Relaxed surfaces of NbTa6W3 (P4/mmm)

Miller indices refer to the conventional cell with roughly a = 3.3 Å, c = 16.3 Å. A slab's termination, or an adsorbate's site, needn't be the most stable one. Unless it was free, the lattice is the bulk crystal's, which may come from another functional.

A (001) slab with H added as an adsorbate (1 H, 4 Nb, 24 Ta and 12 W atoms), relaxed in r2SCAN with the first 20 atoms held:
41
Lattice="6.5023 0 0 0 6.5023 0 0 0 29.5822" pbc="T T F"
Nb 0 0 6.356
Nb 3.251 0 6.356
Nb 0 3.251 6.356
Nb 3.251 3.251 6.356
Ta 1.626 1.626 7.865
Ta 4.877 1.626 7.865
Ta 1.626 4.877 7.865
Ta 4.877 4.877 7.865
Ta 0 0 9.57
Ta 3.251 0 9.57
Ta 0 3.251 9.57
Ta 3.251 3.251 9.57
W 1.626 1.626 11.157
W 4.877 1.626 11.157
W 1.626 4.877 11.157
W 4.877 4.877 11.157
Ta 0 0 12.775
Ta 3.251 0 12.775
Ta 0 3.251 12.775
Ta 3.251 3.251 12.775
W 1.626 1.626 14.385
W 4.877 1.625 14.391
W 1.626 4.876 14.385
W 4.877 4.878 14.391
Ta 0.002 0 15.97
Ta 3.249 0 15.97
Ta 0.002 3.251 15.972
Ta 3.249 3.251 15.972
W 1.626 1.625 17.61
W 4.877 1.636 17.611
W 1.626 4.878 17.61
W 4.877 4.866 17.611
Ta 0 0 19.16
Ta 3.251 0 19.16
Ta 0.022 3.251 19.196
Ta 3.229 3.251 19.196
Ta 4.877 1.663 20.683
Ta 4.877 4.84 20.683
Ta 1.626 1.487 20.84
Ta 1.626 5.016 20.84
H 1.626 0 22.111

A (001) slab with H added as an adsorbate (1 H, 4 Nb, 24 Ta and 12 W atoms), relaxed in r2SCAN with the first 20 atoms held:
41
Lattice="6.5023 0 0 0 6.5023 0 0 0 29.5822" pbc="T T F"
Ta 1.626 1.626 6.342
Ta 4.877 1.626 6.342
Ta 1.626 4.877 6.342
Ta 4.877 4.877 6.342
Ta 0 0 7.9
Ta 3.251 0 7.9
Ta 0 3.251 7.9
Ta 3.251 3.251 7.9
W 1.626 1.626 9.472
W 4.877 1.626 9.472
W 1.626 4.877 9.472
W 4.877 4.877 9.472
Ta 0 0 11.109
Ta 3.251 0 11.109
Ta 0 3.251 11.109
Ta 3.251 3.251 11.109
W 1.626 1.626 12.708
W 4.877 1.626 12.708
W 1.626 4.877 12.708
W 4.877 4.877 12.708
Ta 0 0.001 14.319
Ta 3.251 0 14.32
Ta 0 3.25 14.319
Ta 3.251 3.251 14.32
W 1.622 1.626 15.923
W 4.88 1.626 15.923
W 1.624 4.877 15.923
W 4.879 4.877 15.923
Ta 0 0.003 17.512
Ta 3.251 0.006 17.505
Ta 0 3.249 17.512
Ta 3.251 3.245 17.505
Ta 1.61 1.626 19.224
Ta 4.892 1.626 19.224
Ta 1.627 4.877 19.197
Ta 4.875 4.877 19.197
Nb 3.251 0.041 20.665
Nb 3.251 3.21 20.665
Nb 0 3.381 20.845
Nb 0 6.373 20.845
H 0 4.877 22.118

A (001) slab with H added as an adsorbate (1 H, 4 Nb, 24 Ta and 12 W atoms), relaxed in r2SCAN with the first 20 atoms held:
41
Lattice="6.5023 0 0 0 6.5023 0 0 0 29.5822" pbc="T T F"
Ta 1.626 1.626 6.342
Ta 4.877 1.626 6.342
Ta 1.626 4.877 6.342
Ta 4.877 4.877 6.342
Ta 0 0 7.9
Ta 3.251 0 7.9
Ta 0 3.251 7.9
Ta 3.251 3.251 7.9
W 1.626 1.626 9.472
W 4.877 1.626 9.472
W 1.626 4.877 9.472
W 4.877 4.877 9.472
Ta 0 0 11.109
Ta 3.251 0 11.109
Ta 0 3.251 11.109
Ta 3.251 3.251 11.109
W 1.626 1.626 12.708
W 4.877 1.626 12.708
W 1.626 4.877 12.708
W 4.877 4.877 12.708
Ta 0.001 0.001 14.321
Ta 3.25 0.001 14.321
Ta 0.001 3.25 14.321
Ta 3.25 3.25 14.321
W 1.626 1.626 15.934
W 4.877 1.626 15.924
W 1.626 4.877 15.924
W 4.877 4.877 15.925
Ta 0.002 0.002 17.508
Ta 3.249 0.002 17.508
Ta 0.002 3.249 17.508
Ta 3.249 3.249 17.508
Ta 1.626 1.626 19.233
Ta 4.877 1.626 19.233
Ta 1.626 4.877 19.233
Ta 4.877 4.877 19.201
Nb 3.27 3.27 20.743
Nb 6.483 3.27 20.743
Nb 3.27 6.483 20.743
Nb 6.483 6.483 20.743
H 1.626 1.626 21.228

A (110) slab (4 Nb, 24 Ta and 12 W atoms), relaxed in r2SCAN:
40
Lattice="4.5978 0 0 0 16.3476 0 0 0 21.7967" pbc="T T F"
Nb 2.299 0 7.453
Ta 2.299 3.457 7.535
W 0 4.978 7.542
Ta 2.299 6.595 7.544
W 0 8.174 7.532
Ta 2.299 9.753 7.544
W 0 11.37 7.542
Ta 2.299 12.89 7.535
Ta 0 1.663 7.552
Ta 0 14.685 7.552
Nb 0 0 9.732
Ta 2.299 1.655 9.711
Ta 0 3.376 9.747
W 2.299 4.954 9.75
Ta 0 6.575 9.75
Ta 0 9.773 9.75
W 2.299 11.394 9.75
Ta 0 12.972 9.747
Ta 2.299 14.693 9.711
W 2.299 8.174 9.755
Ta 2.299 3.376 12.05
W 0 4.954 12.047
Ta 2.299 6.575 12.047
W 0 8.174 12.042
Ta 2.299 9.773 12.047
W 0 11.394 12.047
Ta 2.299 12.972 12.05
Nb 2.299 0 12.065
Ta 0 1.655 12.085
Ta 0 14.693 12.085
Ta 2.299 1.663 14.245
Ta 2.299 14.685 14.245
Nb 0 0 14.343
Ta 0 3.457 14.262
W 2.299 4.978 14.255
Ta 0 6.595 14.253
W 2.299 8.174 14.265
Ta 0 9.753 14.253
W 2.299 11.37 14.255
Ta 0 12.89 14.262

A (110) slab with H added as an adsorbate (1 H, 8 Nb, 48 Ta and 24 W atoms), relaxed in r2SCAN with the first 40 atoms held:
81
Lattice="9.1956 0 0 0 16.3476 0 0 0 21.7967" pbc="T T F"
Nb 2.299 0 6.203
Nb 6.897 0 6.203
Ta 0 1.663 6.302
Ta 4.598 1.663 6.302
Ta 2.299 3.457 6.285
Ta 6.897 3.457 6.285
W 0 4.978 6.292
W 4.598 4.978 6.292
Ta 2.299 6.595 6.294
Ta 6.897 6.595 6.294
W 0 8.174 6.282
W 4.598 8.174 6.282
Ta 2.299 9.753 6.294
Ta 6.897 9.753 6.294
W 0 11.37 6.292
W 4.598 11.37 6.292
Ta 2.299 12.89 6.285
Ta 6.897 12.89 6.285
Ta 0 14.685 6.302
Ta 4.598 14.685 6.302
Nb 0 0 8.482
Nb 4.598 0 8.482
Ta 2.299 1.655 8.461
Ta 6.897 1.655 8.461
Ta 0 3.376 8.497
Ta 4.598 3.376 8.497
W 2.299 4.954 8.5
W 6.897 4.954 8.5
Ta 0 6.575 8.5
Ta 4.598 6.575 8.5
W 2.299 8.174 8.505
W 6.897 8.174 8.505
Ta 0 9.773 8.5
Ta 4.598 9.773 8.5
W 2.299 11.394 8.5
W 6.897 11.394 8.5
Ta 0 12.972 8.497
Ta 4.598 12.972 8.497
Ta 2.299 14.693 8.461
Ta 6.897 14.693 8.461
Nb 2.298 0 10.805
Nb 6.898 0 10.808
Ta 4.596 1.653 10.828
Ta 9.194 1.654 10.83
Ta 2.296 3.378 10.797
Ta 6.897 3.371 10.797
W 4.598 4.951 10.795
W 9.189 4.954 10.794
Ta 2.3 6.575 10.797
Ta 6.894 6.57 10.797
W 4.604 8.174 10.795
W 9.189 8.174 10.806
Ta 2.3 9.773 10.797
Ta 6.894 9.778 10.797
W 4.598 11.396 10.795
W 9.189 11.394 10.794
Ta 2.296 12.97 10.797
Ta 6.897 12.977 10.797
Ta 4.596 14.695 10.828
Ta 9.194 14.694 10.83
Ta 2.294 1.668 12.989
Ta 6.899 1.664 12.995
Ta 4.59 3.445 13.005
Ta 9.189 3.462 13.015
W 2.307 4.982 13.001
W 6.897 4.965 13.008
Ta 4.598 6.589 13.013
Ta 9.17 6.589 13.022
W 2.312 8.174 13
W 6.861 8.174 13.007
Ta 4.598 9.758 13.013
Ta 9.17 9.758 13.022
W 2.307 11.365 13.001
W 6.897 11.382 13.008
Ta 4.59 12.903 13.005
Ta 9.189 12.885 13.015
Ta 2.294 14.679 12.989
Ta 6.899 14.683 12.995
Nb 0.001 0 13.092
Nb 4.597 0 13.097
H 0.754 8.174 14.087

A (110) slab with H added as an adsorbate (1 H, 8 Nb, 48 Ta and 24 W atoms), relaxed in r2SCAN with the first 40 atoms held:
81
Lattice="9.1956 0 0 0 16.3476 0 0 0 21.7967" pbc="T T F"
Nb 2.299 0 6.203
Nb 6.897 0 6.203
Ta 0 1.663 6.302
Ta 4.598 1.663 6.302
Ta 2.299 3.457 6.285
Ta 6.897 3.457 6.285
W 0 4.978 6.292
W 4.598 4.978 6.292
Ta 2.299 6.595 6.294
Ta 6.897 6.595 6.294
W 0 8.174 6.282
W 4.598 8.174 6.282
Ta 2.299 9.753 6.294
Ta 6.897 9.753 6.294
W 0 11.37 6.292
W 4.598 11.37 6.292
Ta 2.299 12.89 6.285
Ta 6.897 12.89 6.285
Ta 0 14.685 6.302
Ta 4.598 14.685 6.302
Nb 0 0 8.482
Nb 4.598 0 8.482
Ta 2.299 1.655 8.461
Ta 6.897 1.655 8.461
Ta 0 3.376 8.497
Ta 4.598 3.376 8.497
W 2.299 4.954 8.5
W 6.897 4.954 8.5
Ta 0 6.575 8.5
Ta 4.598 6.575 8.5
W 2.299 8.174 8.505
W 6.897 8.174 8.505
Ta 0 9.773 8.5
Ta 4.598 9.773 8.5
W 2.299 11.394 8.5
W 6.897 11.394 8.5
Ta 0 12.972 8.497
Ta 4.598 12.972 8.497
Ta 2.299 14.693 8.461
Ta 6.897 14.693 8.461
Nb 6.896 0.009 10.811
Ta 0.005 1.658 10.83
Ta 4.591 1.652 10.833
Ta 2.298 3.38 10.8
Ta 6.893 3.376 10.799
W 0.001 4.953 10.792
W 4.596 4.956 10.794
Ta 2.297 6.575 10.795
Ta 6.901 6.572 10.796
W 0.002 8.173 10.793
W 4.599 8.175 10.792
Ta 2.3 9.773 10.796
Ta 6.899 9.773 10.795
W 0.003 11.393 10.794
W 4.6 11.395 10.796
Ta 2.299 12.971 10.795
Ta 6.901 12.971 10.794
Ta 0.001 14.697 10.836
Ta 4.6 14.695 10.83
Nb 2.295 16.344 10.813
Ta 2.349 1.666 12.981
Ta 6.864 1.676 12.999
Ta 0.009 3.431 13.046
Ta 4.593 3.47 13.02
W 2.288 4.983 13.009
W 6.894 4.977 13.002
Ta 0.004 6.585 13.006
Ta 4.599 6.6 13.001
W 2.299 8.174 13.016
W 6.9 8.172 13.014
Ta 0 9.751 13.003
Ta 4.602 9.755 13.002
W 2.3 11.371 13.006
W 6.903 11.376 13.003
Ta 0.009 12.889 13.011
Ta 4.602 12.903 13.012
Ta 2.282 14.674 12.99
Ta 6.917 14.684 12.977
Nb 0.005 0.065 13.137
Nb 4.59 16.298 13.111
H 8.534 1.787 14.083
